Relaxed crystal structures

CuInHfSe3 (Cmcm), relaxed in r2SCAN:
{"group": "Cmcm", "cell": {"a": 3.826, "b": 14.473, "c": 10.104}, "sites": [["Hf", "4a", 0, 0, 0], ["In", "4c", 0, 0.747, 0.25], ["Cu", "4c", 0, 0.4624, 0.25], ["Se", "4c", 0, 0.0669, 0.25], ["Se", "8f", 0, 0.3731, 0.0497]]}

CuInZrS3 (Cmcm), relaxed in r2SCAN:
{"group": "Cmcm", "cell": {"a": 3.707, "b": 13.981, "c": 9.779}, "sites": [["Zr", "4a", 0, 0, 0], ["In", "4c", 0, 0.74, 0.25], ["Cu", "4c", 0, 0.4616, 0.25], ["S", "4c", 0, 0.0631, 0.25], ["S", "8f", 0, 0.3756, 0.0522]]}

CuInZrSeS2 (Cmcm), relaxed in r2SCAN:
{"group": "Cmcm", "cell": {"a": 3.74, "b": 14.302, "c": 10.024}, "sites": [["Zr", "4a", 0, 0, 0], ["In", "4c", 0, 0.7577, 0.25], ["Cu", "4c", 0, 0.464, 0.25], ["Se", "4c", 0, 0.0745, 0.25], ["S", "8f", 0, 0.3806, 0.0572]]}

KCuZrSeS2 (Cmcm), relaxed in r2SCAN:
{"group": "Cmcm", "cell": {"a": 3.788, "b": 14.501, "c": 10.044}, "sites": [["Zr", "4a", 0, 0, 0], ["K", "4c", 0, 0.758, 0.25], ["Cu", "4c", 0, 0.4689, 0.25], ["Se", "4c", 0, 0.0748, 0.25], ["S", "8f", 0, 0.3847, 0.0595]]}

CuInUS3 (Cmcm), relaxed in r2SCAN:
{"group": "Cmcm", "cell": {"a": 3.959, "b": 13.916, "c": 10.342}, "sites": [["U", "4a", 0, 0, 0], ["In", "4c", 0, 0.7486, 0.25], ["Cu", "4c", 0, 0.4646, 0.25], ["S", "4c", 0, 0.0604, 0.25], ["S", "8f", 0, 0.3755, 0.0635]]}

CuInTiS3 (Cmcm), relaxed in r2SCAN:
{"group": "Cmcm", "cell": {"a": 3.555, "b": 13.75, "c": 9.448}, "sites": [["Ti", "4a", 0, 0, 0], ["In", "4c", 0, 0.7379, 0.25], ["Cu", "4c", 0, 0.4586, 0.25], ["S", "4c", 0, 0.0622, 0.25], ["S", "8f", 0, 0.378, 0.0442]]}

CuInZrS3 (Pnma), relaxed in r2SCAN:
{"group": "Pnma", "cell": {"a": 14.207, "b": 3.733, "c": 9.972}, "sites": [["Zr", "4c", 0.9856, 0.25, 0.1721], ["Cu", "4c", 0.9873, 0.75, 0.4064], ["In", "4c", 0.2339, 0.75, 0.5165], ["S", "4c", 0.0859, 0.25, 0.3792], ["S", "4c", 0.8716, 0.75, 0.2448], ["S", "4c", 0.092, 0.75, 0.0686]]}
